Relaxed structures: amorphous SiO2/HfO2 with an oxide layer of 75% Ho and 25% B

Each slab has the added oxide between SiO2 below and HfO2 above. Learned potentials melted, quenched and relaxed it. DFT then relaxed only its middle, for up to 12 steps.

A slab (B2Hf24Ho6O108Si24), relaxed in r2SCAN:
164
Lattice="10.5 0 0 0 10.5 0 0 0 29" pbc="T T F"
O 9.89 1.242 5.231
O 2.17 0.05 5.272
O 4.675 0.869 5.297
O 7.197 1.579 5.474
O 4.207 8.718 5.633
O 5.341 3.475 5.752
Si 0.76 0.581 5.925
Si 3.661 10.243 5.902
Si 5.706 1.906 6.017
O 4.379 6.017 6.011
O 2.787 3.875 6.114
Si 8.631 1.666 6.224
Si 4.265 4.461 6.466
Si 4.683 7.5 6.624
O 0.191 9.733 6.631
O 1.183 1.843 6.85
O 8.65 3.185 6.814
O 0.354 4.46 6.782
O 6.298 7.531 6.886
Si 1.56 3.396 7.061
O 8.454 5.859 7.188
Si 9.352 4.511 7.417
O 8.646 0.603 7.467
O 3.704 10.429 7.527
O 5.608 1.663 7.634
Si 7.62 7.162 7.772
O 8.622 8.437 7.769
Si 9.533 9.768 7.774
O 3.813 7.754 7.98
O 4.452 4.374 8.09
Si 4.726 0.668 8.557
O 2.054 3.38 8.606
O 1.5 5.975 8.786
O 9.582 4.357 9.013
Si 2.777 7.018 9.068
O 6.995 6.891 9.206
O 10.285 10.053 9.166
Si 0.828 4.552 9.414
O 5.753 10.276 9.424
O 3.712 1.353 9.533
Si 4.372 4.624 9.724
O 3.746 6.093 9.988
O 2.182 8.225 9.952
O 1.214 1.658 10.286
Si 0.134 0.458 10.444
O 5.859 4.877 10.519
Si 2.794 2.073 10.574
O 3.574 3.546 10.64
Si 6.634 6.372 10.662
O 9.231 1.033 11.048
O 0.886 4.391 10.993
O 0.123 7.255 11.262
Si 1.344 8.335 11.34
Ho 6.604 9.75 11.274
O 8.042 5.98 11.389
O 8.379 8.597 11.381
O 5.827 7.505 11.486
O 0.799 9.888 11.48
Si 9.074 7.242 11.819
O 3.01 1.371 12.031
O 8.613 3.216 12.514
Si 9.097 1.684 12.555
O 2.348 8.269 12.595
O 4.857 9.976 12.573
O 5.496 2.077 12.718
Ho 6.454 3.919 12.769
Si 4.345 0.986 12.991
O 0.122 1.787 13.146
Ho 0.382 4.015 13.059
Ho 4.328 7.702 13.15
O 8.013 0.697 13.275
O 4.741 5.231 13.276
O 9.24 6.86 13.39
Ho 1.45 0.013 13.739
O 10.469 9.103 14.027
O 2.332 4.072 14.144
O 3.523 0.992 14.386
Si 3.682 4.977 14.5
Si 9.355 8.073 14.497
O 7.932 8.882 14.461
O 7.312 4.456 14.757
O 3.3 6.523 14.835
Si 7.811 10.476 14.775
B 8.547 4.407 14.95
O 9.799 4.318 15.05
O 4.595 8.759 15.072
O 6.225 0.059 15.166
O 1.173 0.792 15.734
B 5.579 9.478 15.75
O 8.84 0.594 15.81
Ho 2.669 2.44 15.849
O 4.31 4.172 15.776
O 9.499 7.367 15.891
Hf 3.392 7.737 16.537
O 1.544 8.106 16.498
O 5.848 9.044 17
Hf 10.351 0.901 17.189
O 1.084 2.746 17.453
Hf 10.469 7.448 17.595
O 3.666 2.508 17.734
O 1.055 5.673 17.739
O 3.637 6.14 17.735
O 9.084 2.462 17.79
O 3.497 9.388 17.793
Hf 4.892 4.288 17.861
O 9.069 5.843 17.878
O 9.815 9.481 17.87
Hf 10.256 4.169 18.237
O 6.249 5.639 18.251
O 6.252 3.013 18.474
O 1.323 0.655 18.903
Hf 5.286 9.425 18.917
O 6.813 0.315 19.073
Hf 2.424 2.372 19.235
Hf 7.769 2.232 19.308
Hf 2.374 5.875 19.304
Hf 7.739 6.181 19.311
O 1.403 7.71 19.287
O 6.82 8.111 19.287
Hf 8.387 9.481 19.338
Hf 2.327 9.478 19.41
O 1.232 4.083 19.67
O 3.834 4.284 19.682
O 3.886 0.508 19.821
O 8.836 4.164 19.79
O 9.266 7.659 19.767
O 9.22 0.747 19.865
O 4.015 8.014 19.867
O 2.708 2.461 21.442
O 7.959 2.455 21.439
O 2.7 5.97 21.447
O 7.952 5.965 21.439
O 2.699 9.468 21.444
O 7.949 9.466 21.437
O 5.235 2.463 21.631
O 10.486 2.463 21.631
O 5.227 5.966 21.64
O 10.479 5.965 21.638
O 5.226 9.464 21.639
O 10.477 9.466 21.637
Hf 4.114 0.715 21.926
Hf 9.364 0.715 21.923
Hf 4.119 4.212 21.927
Hf 9.37 4.21 21.922
Hf 4.112 7.716 21.932
Hf 9.364 7.716 21.924
Hf 1.451 2.463 23.025
Hf 6.703 2.46 23.022
Hf 1.449 5.965 23.028
Hf 6.702 5.963 23.024
Hf 1.447 9.466 23.028
Hf 6.699 9.463 23.024
O 2.742 0.715 23.4
O 7.992 0.71 23.397
O 2.746 4.214 23.396
O 7.997 4.209 23.39
O 2.741 7.72 23.404
O 7.993 7.715 23.394
O 0.3 0.718 23.453
O 5.552 0.716 23.452
O 0.306 4.212 23.451
O 5.558 4.211 23.452
O 0.3 7.715 23.451
O 5.553 7.714 23.454

A slab (B2Hf24Ho6O108Si24), relaxed in r2SCAN:
164
Lattice="10.5 0 0 0 10.5 0 0 0 29" pbc="T T F"
O 2.688 8.373 5.217
O 8.114 7.74 5.314
O 5.634 8.903 5.256
O 8.917 5.226 5.549
O 0.233 7.231 5.538
O 9.83 2.774 5.761
O 2.514 5.866 5.886
Si 4.132 8.754 5.918
O 1.936 1.716 6.037
O 7.098 3.295 5.965
Si 9.237 6.753 5.977
Si 1.753 7.309 6.064
Si 7.04 8.724 6.061
O 4.581 2.198 6.226
O 4.945 4.82 6.207
Si 8.638 3.799 6.262
O 7.721 10.191 6.28
O 3.812 10.216 6.526
O 10.269 0.332 6.633
Si 0.407 1.832 6.588
Si 5.612 3.394 6.63
Si 3.354 1.25 6.738
Si 3.883 5.871 6.782
O 4.424 7.41 6.806
Si 8.854 0.055 7.392
O 9.16 6.843 7.599
O 6.888 8.104 7.582
O 1.863 7.658 7.684
O 8.757 3.938 7.889
O 0.353 2.418 8.127
O 8.46 1.379 8.242
O 5.71 3.415 8.235
O 3.043 1.366 8.306
O 3.432 5.638 8.337
O 9.001 9.326 8.437
Si 8.254 7.881 8.454
Si 9.342 2.672 8.72
Si 2.546 6.866 8.962
O 3.691 7.978 9.492
Si 3.416 1.303 9.844
Si 5.385 3.518 9.801
O 7.903 7.13 9.808
O 4.411 0.041 9.903
O 4.027 2.744 10.244
O 1.814 6.375 10.321
O 9.164 2.569 10.366
O 6.582 2.702 10.449
O 5.365 5.015 10.38
Si 4.261 9.06 10.567
O 2.141 1.008 10.811
Si 7.795 1.976 11.149
O 7.586 0.382 11.178
Si 8.181 6.618 11.321
O 5.678 8.981 11.356
O 8.984 5.261 11.577
O 3.031 9.149 11.644
O 0.47 9.646 11.724
Si 2.457 6.414 11.829
Si 5.38 5.658 11.89
O 4.055 6.686 11.878
O 9.149 7.8 11.866
Si 1.948 10.316 11.89
O 6.733 6.539 12.055
Si 6.457 10.17 12.205
Si 10.441 8.371 12.552
O 5.48 0.843 12.746
O 7.8 2.542 12.697
O 2.406 5.039 12.655
O 1.265 7.276 12.651
Ho 9.527 3.8 12.968
O 5.333 4.518 13.008
O 1.143 3.165 13.059
B 2.342 3.839 13.28
O 2.097 0.297 13.407
O 7.324 9.552 13.418
Ho 5.854 2.602 13.874
O 10.167 8.584 14.13
O 10.007 1.392 14.203
O 3.191 3.256 14.19
Hf 1.385 1.754 14.504
Ho 8.699 10.312 14.733
O 3.463 6.854 14.775
O 9.593 4.767 14.895
Ho 1.155 6.956 14.891
B 4.438 7.639 15.322
O 4.329 9.054 15.254
O 7.056 1.222 15.543
O 1.732 4.972 15.614
O 5.941 3.975 15.812
O 2.655 0.748 15.869
Ho 3.908 4.968 15.891
O 1.743 8.73 15.895
Si 3.039 9.696 15.946
O 5.422 7.088 16.086
O 0.753 2.464 16.449
Hf 0.128 4.418 16.488
O 0.118 6.739 17.09
O 8.421 9.883 17.226
O 8.48 2.993 17.386
Hf 6.902 4.384 17.428
Hf 7.215 1.161 17.453
O 3.189 2.952 17.487
O 7.877 6.209 17.528
O 2.881 6.605 17.524
Ho 6.802 8.173 17.5
O 3.196 9.633 17.601
Hf 1.86 1.368 17.814
Hf 1.501 8.104 17.932
O 0.666 10.066 18.016
O 5.869 10.286 18.077
O 5.132 4.981 18.258
O 6.079 2.615 18.386
O 10.443 4.629 18.574
Hf 9.347 6.362 18.938
O 5.334 7.917 19.045
Hf 4.24 3.111 19.082
Hf 3.971 6.389 19.124
Hf 9.466 9.773 19.076
O 0.553 1.902 19.171
Hf 9.429 2.975 19.209
Hf 4.363 9.707 19.198
O 0.083 7.979 19.356
O 8.121 8.206 19.448
O 8.357 1.077 19.454
O 3.311 1.154 19.469
O 8.118 4.65 19.641
O 2.829 8.182 19.645
O 3.03 4.656 19.712
O 4.113 2.912 21.26
O 9.364 2.904 21.262
O 4.119 6.404 21.26
O 9.367 6.406 21.259
O 4.117 9.902 21.262
O 9.367 9.903 21.261
O 1.588 2.905 21.457
O 6.838 2.905 21.456
O 1.594 6.407 21.451
O 6.843 6.406 21.459
O 1.591 9.905 21.457
O 6.841 9.904 21.453
Hf 2.704 1.155 21.746
Hf 7.955 1.155 21.746
Hf 2.706 4.656 21.744
Hf 7.955 4.655 21.745
Hf 2.71 8.156 21.745
Hf 7.959 8.155 21.747
Hf 0.118 2.904 22.846
Hf 5.367 2.905 22.843
Hf 0.125 6.405 22.841
Hf 5.372 6.405 22.845
Hf 0.122 9.903 22.845
Hf 5.375 9.903 22.844
O 4.078 1.161 23.215
O 9.327 1.156 23.218
O 4.075 4.658 23.22
O 9.328 4.658 23.216
O 4.083 8.154 23.22
O 9.334 8.156 23.219
O 1.268 1.154 23.273
O 6.518 1.153 23.269
O 1.268 4.655 23.267
O 6.517 4.654 23.27
O 1.274 8.153 23.268
O 6.524 8.156 23.271

A slab (B2Hf24Ho6O108Si24), relaxed in r2SCAN:
164
Lattice="10.5 0 0 0 10.5 0 0 0 29" pbc="T T F"
O 8.064 9.692 5.128
O 6.904 7.275 5.369
O 8.141 2.042 5.569
O 1.685 6.778 5.639
O 9.667 7.594 5.644
O 1.143 9.414 5.633
O 4.306 6.373 5.766
Si 8.178 8.204 5.833
O 1.596 1.596 5.947
O 2.412 4.269 6.007
Si 8.206 0.493 6.123
Si 0.683 7.931 6.167
O 10.346 3.455 6.322
Si 2.838 5.842 6.293
Si 5.647 7.048 6.422
Si 0.858 0.258 6.515
O 9.749 0.4 6.637
Si 1.409 3.101 6.58
Si 8.802 3.103 6.646
O 8.108 4.556 6.821
O 6.993 0.261 7.218
O 5.395 8.51 7.151
O 7.948 8.412 7.454
O 6.148 6.028 7.57
O 0.767 7.976 7.797
O 2.857 6.079 7.887
Si 6.639 9.309 7.886
O 8.52 2.298 8.043
O 1.36 10.481 8.038
Si 7.375 5.182 8.138
O 1.627 2.932 8.167
O 8.628 6.089 8.728
O 4.157 3.322 8.935
Si 0.899 9.18 8.888
O 6.852 3.969 9.072
Si 2.28 6.762 9.312
O 6.207 9.43 9.393
O 8.72 0.159 9.459
O 6.499 1.631 9.458
Si 8.155 1.718 9.487
Si 2.65 2.784 9.537
Si 5.641 3.018 9.602
O 2.143 8.438 9.646
O 0.744 6.207 9.669
Si 9.7 6.722 9.749
O 9.911 8.504 9.708
O 3.353 1.425 10.336
O 3.427 6.409 10.416
O 8.888 2.39 10.705
O 1.694 3.292 10.707
Si 9.103 9.739 10.725
Si 6.13 9.492 10.995
O 8.919 6.553 11.128
O 5.316 2.981 11.198
O 5.249 8.202 11.359
Si 4.463 1.626 11.548
O 7.711 9.326 11.463
O 5.385 0.275 11.631
O 10.389 10.134 11.559
Si 4.042 7.204 11.709
Ho 0.092 2.449 12.028
O 9.613 4.408 12.577
Si 9.009 5.88 12.604
O 2.868 7.819 12.628
O 4.821 6.138 12.727
O 3.948 1.982 13.045
O 1.549 1.012 13.11
O 7.473 5.432 13.26
Ho 1.179 9.352 13.338
O 8.703 1.425 13.53
O 9.746 6.988 13.475
Si 6.073 6.066 13.834
Si 2.81 1.394 14.018
O 0.234 2.864 14.296
Ho 8.586 3.471 14.421
O 6.436 7.528 14.386
O 3.242 10.34 14.426
Ho 3.305 6.668 14.573
O 9.981 9.734 14.587
Si 8.839 0.328 14.692
O 5.263 5.314 15.028
O 1.714 5.379 14.951
O 7.339 10.204 15.15
O 1.751 8.122 15.168
O 2.66 2.28 15.41
B 4.169 10.082 15.413
O 6.837 2.928 15.541
Ho 10.395 6.854 15.49
Hf 0.983 3.766 15.752
O 4.433 8.812 15.796
O 9.732 4.751 15.903
O 4.763 0.725 15.961
O 8.936 1.274 16.14
Hf 6.777 8.361 16.165
Hf 6.716 1.292 16.478
O 8.671 7.933 16.622
O 3.51 6.538 16.826
Hf 2.601 8.262 17.13
Ho 4.89 5.005 17.164
Hf 3.441 1.728 17.327
O 2.494 10.451 17.279
O 6.243 6.794 17.51
O 0.81 7.339 17.503
O 6.266 9.814 17.532
O 0.58 2.704 17.588
O 5.397 2.622 17.751
O 2.904 3.717 17.878
Hf 9.648 1.389 18.067
O 10.377 10.075 18.069
Hf 9.735 8.066 18.45
O 7.665 1.29 18.516
O 8.51 3.691 18.941
O 8.791 6.089 19.026
O 2.817 8.669 19.072
B 9.292 4.801 19.201
O 2.733 1.494 19.299
Hf 6.62 2.973 19.413
Hf 1.551 3.144 19.365
Hf 6.805 6.814 19.425
O 7.97 8.571 19.392
Hf 1.628 10.124 19.407
Hf 6.531 10.013 19.459
O 5.846 4.889 19.566
O 0.06 4.631 19.746
O 0.193 1.541 19.879
O 5.52 8.344 19.937
O 5.616 1.312 20.014
O 0.289 8.588 20.024
O 1.509 3.156 21.574
O 6.764 3.153 21.582
O 6.764 6.646 21.579
O 1.513 6.652 21.574
O 1.509 10.149 21.573
O 6.758 10.156 21.581
O 4.234 3.152 21.767
O 9.485 3.156 21.778
O 4.237 6.652 21.775
O 9.485 6.656 21.77
O 4.233 10.155 21.776
O 9.479 10.152 21.765
Hf 0.094 1.402 22.054
Hf 5.349 1.404 22.065
Hf 0.1 4.907 22.059
Hf 5.351 4.902 22.062
Hf 0.098 8.406 22.055
Hf 5.347 8.404 22.062
Hf 2.761 3.152 23.158
Hf 8.012 3.153 23.169
Hf 2.761 6.651 23.161
Hf 8.014 6.653 23.163
Hf 2.758 10.152 23.16
Hf 8.012 10.152 23.162
O 1.462 1.402 23.526
O 6.715 1.407 23.541
O 1.463 4.908 23.536
O 6.715 4.902 23.54
O 1.466 8.404 23.53
O 6.718 8.402 23.532
O 3.903 1.407 23.586
O 9.157 1.398 23.582
O 3.905 4.898 23.581
O 9.159 4.908 23.587
O 3.907 8.402 23.586
O 9.16 8.405 23.583

A slab (B2Hf24Ho6O108Si24), relaxed in r2SCAN:
164
Lattice="10.5 0 0 0 10.5 0 0 0 29" pbc="T T F"
O 3.106 8.949 5.136
O 0.48 10.253 5.165
O 5.95 8.423 5.287
O 4.925 0.256 5.617
O 8.492 9.428 5.724
Si 4.584 9.181 5.814
O 8.967 1.576 5.865
Si 1.683 9.349 5.859
Si 9.61 0.079 6.043
O 7.892 6.78 5.962
Si 7.364 8.308 6.131
O 0.907 7.991 6.252
O 6.48 2.259 6.38
O 8.209 4.13 6.555
O 10.202 5.732 6.675
Si 5.309 1.259 6.821
Si 8.014 2.541 6.787
Si 8.597 5.654 6.906
O 3.987 2.076 7.189
O 2.145 10.183 7.171
Si 0.682 6.831 7.331
O 4.511 8.769 7.408
O 10.131 0.107 7.601
O 2.105 6.207 7.702
O 7.072 8.589 7.714
O 5.833 0.377 8.083
O 1.533 2.036 8.149
Si 1.116 0.447 8.164
O 8.243 2.182 8.359
Si 3.064 2.583 8.387
Si 5.747 9.278 8.353
O 3.358 4.165 8.455
O 8.265 6.064 8.456
O 0.012 7.313 8.735
Si 2.675 5.5 9.022
Si 9.156 6.894 9.498
O 3.815 6.506 9.609
O 1.258 10.399 9.656
O 3.699 2.1 9.846
O 5.497 8.643 9.807
Si 7.725 2.289 9.867
O 7.542 3.872 10.146
O 6.28 1.66 10.238
O 1.671 5.144 10.284
O 8.562 8.162 10.324
Si 4.98 7.238 10.454
O 9.478 5.798 10.623
O 6.202 6.162 10.596
O 8.828 1.493 10.702
Si 4.927 2.216 10.912
Si 6.655 4.73 11.183
Si 1.284 10.06 11.24
O 5.308 3.8 11.461
O 0.344 8.742 11.483
Si 9.268 8.541 11.759
Si 1.539 5.076 11.926
O 4.482 7.657 11.924
O 2.7 9.893 11.87
O 0.448 0.771 12.036
Si 9.279 0.927 12.148
Si 9.152 5.711 12.192
O 4.625 1.576 12.339
O 8.66 9.916 12.346
O 7.7 5.005 12.433
O 2.211 3.769 12.553
O 0.012 4.91 12.646
O 2.212 6.4 12.563
O 9.099 7.245 12.762
Si 3.664 6.917 13.121
O 9.136 1.967 13.306
Ho 3.764 10.469 13.625
Ho 4.13 3.37 13.651
O 4.581 5.695 13.671
Ho 0.716 2.493 13.763
O 2.677 1.671 14.223
O 3.38 8.004 14.294
O 5.41 0.35 15.069
O 5.324 3.02 15.332
O 7.455 7.98 15.283
O 0.002 2.465 15.735
Ho 5.569 6.629 15.65
Si 5.744 1.654 16.024
Ho 2.006 7.189 16.021
O 0.229 5.857 16.123
O 3.675 5.643 16.241
O 7.491 5.55 16.21
Hf 8.997 7.096 16.249
O 0.113 8.617 16.192
Ho 6.83 9.655 16.437
O 7.232 1.342 16.554
O 4.802 8.683 16.666
B 9.749 2.29 16.785
O 9.708 1.081 17.543
O 4.881 1.26 17.471
O 9.227 3.38 17.551
O 2.226 8.686 17.677
O 2.095 3.611 17.834
O 8.529 8.469 17.761
Hf 0.446 9.855 17.78
O 2.08 0.637 17.874
O 5.534 3.772 17.934
O 5.691 6.291 17.911
O 2.01 6.152 18.032
Hf 3.874 9.941 18.035
Hf 0.41 4.823 18.059
Hf 3.774 4.832 18.087
Hf 7.281 4.799 18.082
O 9.121 5.98 18.082
O 6.005 9.499 18.63
Hf 2.072 2.101 19.334
Hf 5.464 2.22 19.304
O 0.289 8.565 19.349
Hf 9.202 2.078 19.378
O 7.42 3.124 19.45
Hf 9.074 7.416 19.494
Hf 2.082 7.481 19.486
Hf 5.582 7.467 19.501
B 7.007 9.759 19.517
O 0.295 3.29 19.556
O 3.792 3.26 19.641
O 3.84 8.561 19.596
O 7.399 0.537 19.801
O 3.918 0.735 19.815
O 7.317 6.036 19.849
O 3.886 6.051 19.832
O 0.317 0.726 19.861
O 0.35 6.042 19.888
O 7.425 8.62 20.143
O 2.111 1.9 21.528
O 5.612 1.9 21.532
O 9.112 1.901 21.532
O 5.612 7.148 21.535
O 2.113 7.152 21.537
O 9.116 7.152 21.534
O 2.116 4.624 21.727
O 5.614 4.621 21.728
O 9.115 4.625 21.732
O 2.115 9.873 21.73
O 5.616 9.871 21.726
O 9.114 9.873 21.728
Hf 0.364 0.487 22.013
Hf 3.866 0.485 22.012
Hf 7.366 0.487 22.015
Hf 0.365 5.739 22.019
Hf 3.865 5.738 22.017
Hf 7.365 5.736 22.016
Hf 2.115 3.149 23.114
Hf 5.614 3.149 23.118
Hf 9.115 3.149 23.117
Hf 2.114 8.402 23.122
Hf 5.614 8.4 23.118
Hf 9.114 8.401 23.119
O 0.364 1.854 23.485
O 3.864 1.854 23.483
O 7.365 1.853 23.489
O 0.367 4.295 23.541
O 3.864 4.295 23.542
O 7.363 4.295 23.544
O 0.363 7.106 23.493
O 3.866 7.104 23.49
O 7.365 7.104 23.488
O 0.364 9.548 23.541
O 3.866 9.546 23.542
O 7.363 9.546 23.543

A slab (B2Hf24Ho6O108Si24), relaxed in r2SCAN:
164
Lattice="10.5 0 0 0 10.5 0 0 0 29" pbc="T T F"
O 5.563 3.87 5.198
O 8.309 4.967 5.212
O 2.836 3.386 5.432
O 0.028 6.51 5.471
O 0.514 9.245 5.587
O 0.252 3.848 5.695
O 1.137 1.319 5.889
Si 7.028 4.199 5.899
Si 9.777 5.136 5.934
O 6.629 0.207 6.092
O 9.182 0.542 6.111
O 7.637 2.713 6.108
Si 4.324 3.213 6.074
O 4.456 1.588 6.202
Si 1.472 2.885 6.168
Si 0.607 7.782 6.301
O 4.326 9.26 6.251
Si 0.201 0.11 6.422
Si 5.103 0.162 6.644
Si 7.81 1.194 6.607
O 2.194 7.564 6.62
O 6.644 5.121 7.194
Si 3.623 8.075 7.19
O 4.559 6.758 7.404
O 4.365 4.037 7.496
O 9.522 5.233 7.521
O 10.154 7.907 7.625
O 1.792 2.909 7.76
Si 5.218 5.362 7.963
O 0.399 10.289 8.044
O 7.838 1.337 8.209
O 5.194 0.178 8.252
O 3.38 8.829 8.616
Si 10.381 8.952 8.857
Si 1.558 3.84 9.085
Si 9.422 4.908 9.092
O 1.762 5.495 9.07
O 10.459 3.702 9.426
Si 4.16 10.012 9.363
O 5.424 5.338 9.54
O 7.954 4.618 9.608
Si 7.295 1.582 9.743
O 1.01 8.128 9.721
O 3.139 0.648 9.825
O 6.199 2.783 9.751
O 9.229 9.52 9.799
O 9.874 6.177 10.027
Si 1.029 6.544 10.143
O 2.53 3.224 10.193
Si 6.493 4.316 10.209
O 4.842 9.253 10.649
O 6.721 0.374 10.695
O 8.518 2.096 10.721
Si 2.914 1.823 10.917
O 7.464 8.507 11.257
Si 8.931 9.207 11.343
Si 6.194 9.522 11.468
O 1.297 6.199 11.664
O 1.59 1.391 11.779
O 4.199 1.994 11.839
O 6.446 4.63 11.755
O 10.051 8.362 12.105
O 8.965 0.073 12.322
Si 8.724 1.729 12.274
Ho 9.847 6.234 12.622
O 10.011 2.5 12.894
O 6.024 9.303 13.114
Si 1.055 2.032 13.187
O 7.47 1.991 13.236
Si 6.53 5.085 13.31
O 6.063 6.653 13.486
O 8.144 5.045 13.637
Ho 4.17 2.521 13.825
O 2.085 3.046 13.812
O 8.341 7.93 13.88
Si 6.746 8.024 14.013
O 1.653 8.949 14.032
O 0.888 0.632 14.109
O 5.558 4.135 14.138
Ho 9.944 9.364 14.124
B 2.03 10.269 14.178
O 3.245 0.294 14.38
B 6.99 2.083 14.55
O 0.319 5.979 14.514
O 5.866 1.343 14.842
Hf 1.607 7.302 15.377
O 7.629 2.794 15.511
Ho 9.147 4.559 15.553
O 6.424 8.416 15.562
Ho 4.862 9.994 15.637
O 10.414 2.959 15.874
O 3.39 8.166 15.912
O 0.011 8.323 15.919
O 1.599 6.659 17.329
O 4.81 1.281 17.422
O 8.603 6.555 17.397
Ho 6.704 2.74 17.559
O 1.789 1.432 17.658
O 8.728 3.853 17.675
O 1.81 3.982 17.723
O 4.939 3.952 17.668
O 5.154 6.701 17.667
O 5.144 9.216 17.692
O 8.569 9.166 17.678
Hf 0.165 2.755 17.756
Hf 6.87 7.819 17.838
Hf 3.428 7.897 17.949
Hf 10.292 7.957 17.93
O 1.613 9.11 17.874
Hf 3.387 2.629 18.155
O 6.974 1.098 18.939
O 10.116 1.1 18.862
Hf 1.605 0.06 19.178
Hf 5.12 0.076 19.184
Hf 8.618 5.233 19.162
Hf 1.616 5.325 19.206
Hf 5.152 5.298 19.181
O 10.375 6.438 19.302
Hf 8.554 10.405 19.255
O 3.313 6.429 19.372
O 6.956 6.453 19.357
O 3.409 1.214 19.6
O 6.854 3.945 19.587
O 10.449 3.907 19.626
O 6.823 9.106 19.631
O 3.438 9.198 19.619
O 3.395 3.931 19.731
O 10.326 9.17 19.668
O 1.629 5.069 21.319
O 5.128 5.068 21.319
O 8.631 5.074 21.326
O 1.62 10.319 21.306
O 5.125 10.317 21.305
O 8.624 10.321 21.306
O 1.624 2.542 21.511
O 5.127 2.542 21.508
O 8.627 2.546 21.514
O 1.629 7.79 21.503
O 5.127 7.787 21.504
O 8.628 7.792 21.512
Hf 3.377 3.657 21.8
Hf 6.877 3.66 21.805
Hf 10.377 3.66 21.807
Hf 3.378 8.906 21.786
Hf 6.876 8.905 21.79
Hf 10.379 8.908 21.788
Hf 1.624 1.067 22.894
Hf 5.125 1.067 22.893
Hf 8.624 1.067 22.895
Hf 1.63 6.323 22.901
Hf 5.128 6.321 22.902
Hf 8.63 6.324 22.908
O 3.375 2.215 23.323
O 6.874 2.215 23.327
O 10.375 2.214 23.328
O 3.38 5.026 23.274
O 6.878 5.026 23.28
O 10.385 5.027 23.283
O 3.378 7.471 23.322
O 6.876 7.469 23.323
O 10.382 7.47 23.322
O 3.375 10.274 23.257
O 6.874 10.273 23.262
O 10.372 10.273 23.263

A slab (B2Hf24Ho6O108Si24), relaxed in r2SCAN:
164
Lattice="10.5 0 0 0 10.5 0 0 0 29" pbc="T T F"
O 8.124 0.929 5.264
O 7.974 6.078 5.408
O 0.269 1.223 5.536
O 9.106 3.44 5.464
O 7.489 8.835 5.481
O 5.513 0.102 5.577
Si 9.298 1.867 5.902
Si 7.098 10.354 5.926
O 2.879 0.58 6.076
O 4.642 2.486 6.169
Si 8.251 4.642 6.186
O 5.643 7.14 6.201
Si 7.268 7.373 6.161
O 1.047 9.253 6.341
O 6.774 4.021 6.386
O 4.247 4.987 6.423
Si 1.318 0.357 6.456
Si 4.408 0.924 6.46
O 2.831 7.26 6.52
Si 4.265 6.544 6.843
Si 5.257 3.793 6.855
Si 1.547 7.996 7.247
O 7.22 0.104 7.537
O 9.171 1.807 7.522
O 0.276 7.023 7.529
O 9.016 5.047 7.576
O 8.074 7.434 7.595
O 1.049 0.831 7.993
O 4.71 0.629 8.05
Si 9.333 6.546 8.149
O 5.75 8.758 8.354
O 5.366 3.629 8.468
O 4.401 6.579 8.465
Si 6.03 10.327 8.591
Si 10.263 1.562 8.675
O 2.059 8.61 8.654
O 2.837 3.448 9.027
O 0.193 2.985 9.302
Si 5.2 7.635 9.388
Si 4.336 3.611 9.676
O 9.809 0.479 9.831
O 9.138 6.452 9.764
Si 1.58 3.327 10.097
O 6.134 0.165 10.189
O 6.468 7.019 10.168
Si 2.525 8.585 10.182
O 4.115 8.316 10.379
O 8.343 8.857 10.415
O 4.762 2.31 10.475
Si 7.987 7.299 10.656
O 4.511 4.809 10.755
O 2.122 10.014 10.798
O 1.634 7.489 10.942
O 1.952 2.03 10.971
O 1.222 4.574 11.042
Si 9.321 10.004 11.043
Si 5.368 1.111 11.288
O 8.381 3.033 11.642
Ho 9.572 4.759 11.731
Si 2.394 0.734 11.796
O 10.364 9.159 12.003
O 8.529 0.395 12.092
O 4.03 0.591 12.101
O 8.22 6.667 12.099
Si 4.597 4.818 12.391
Si 0.995 7.995 12.365
O 6.298 1.558 12.524
Si 7.94 1.837 12.618
O 3.855 6.153 12.935
O 0.217 6.676 12.927
O 3.67 3.606 13.008
O 6.117 4.747 12.962
O 1.795 0.951 13.277
Ho 1.874 5.034 13.325
O 2.162 8.457 13.349
O 0.092 3.859 13.427
O 8.454 1.951 14.119
Ho 3.766 1.721 14.239
Ho 8.72 7.295 14.229
Ho 0.067 2.046 14.441
Si 6.361 5.428 14.439
O 6.185 7.03 14.399
Ho 3.888 7.775 14.499
O 4.442 10.051 14.816
O 7.969 5.263 14.862
O 2.202 6.145 15.2
O 2.137 2.613 15.481
O 5.397 4.634 15.463
O 10.3 6.287 15.512
B 1.1 6.815 15.664
O 8.61 8.623 15.864
O 5.049 1.909 16.056
O 1.328 8.051 16.213
O 10.112 3.062 16.367
Hf 9.121 4.827 16.53
Hf 5.137 10.365 16.591
O 5.049 8.294 16.711
Hf 5.298 3.588 17.144
Hf 1.541 3.347 17.212
O 7.029 10.324 17.521
O 7.207 4.279 17.57
O 0.445 5.016 17.608
B 5.622 7.491 17.622
O 3.333 10.309 17.584
O 3.406 4.146 17.726
Hf 8.672 8.721 17.748
O 10.376 10.181 17.669
O 5.155 6.222 17.879
O 8.729 6.421 17.851
Hf 1.621 8.89 17.992
O 6.755 7.76 18.405
O 1.553 1.99 18.664
O 5.252 1.961 18.66
O 2.671 7.365 18.718
O 10.47 7.926 18.784
O 8.68 1.964 19.064
Hf 7.045 5.722 19.06
Hf 7.029 0.857 19.242
Hf 10.318 0.895 19.231
Hf 3.497 5.666 19.193
Hf 3.574 0.833 19.303
Hf 10.452 6.001 19.264
O 8.642 9.962 19.701
O 1.786 10.117 19.735
O 5.314 4.737 19.767
O 1.707 4.905 19.786
O 8.79 4.935 19.81
O 5.163 10.179 19.767
O 10.488 0.743 21.381
O 3.488 0.75 21.377
O 6.988 0.75 21.379
O 3.489 6.001 21.382
O 6.987 6.002 21.384
O 10.492 5.993 21.384
O 3.489 3.475 21.578
O 6.992 3.476 21.572
O 10.49 3.467 21.575
O 3.489 8.724 21.579
O 6.988 8.724 21.578
O 10.489 8.717 21.566
Hf 1.739 4.588 21.867
Hf 5.24 4.593 21.863
Hf 8.742 4.591 21.866
Hf 1.738 9.837 21.859
Hf 5.238 9.841 21.864
Hf 8.739 9.839 21.86
Hf 3.488 2.002 22.963
Hf 6.989 2.006 22.962
Hf 10.488 1.999 22.965
Hf 3.488 7.252 22.968
Hf 6.988 7.256 22.969
Hf 10.489 7.254 22.964
O 1.737 0.707 23.331
O 5.236 0.712 23.334
O 8.738 0.71 23.332
O 1.741 5.96 23.338
O 5.237 5.962 23.337
O 8.739 5.962 23.337
O 1.737 3.149 23.395
O 5.241 3.153 23.387
O 8.739 3.152 23.392
O 1.734 8.402 23.39
O 5.239 8.404 23.396
O 8.742 8.404 23.388
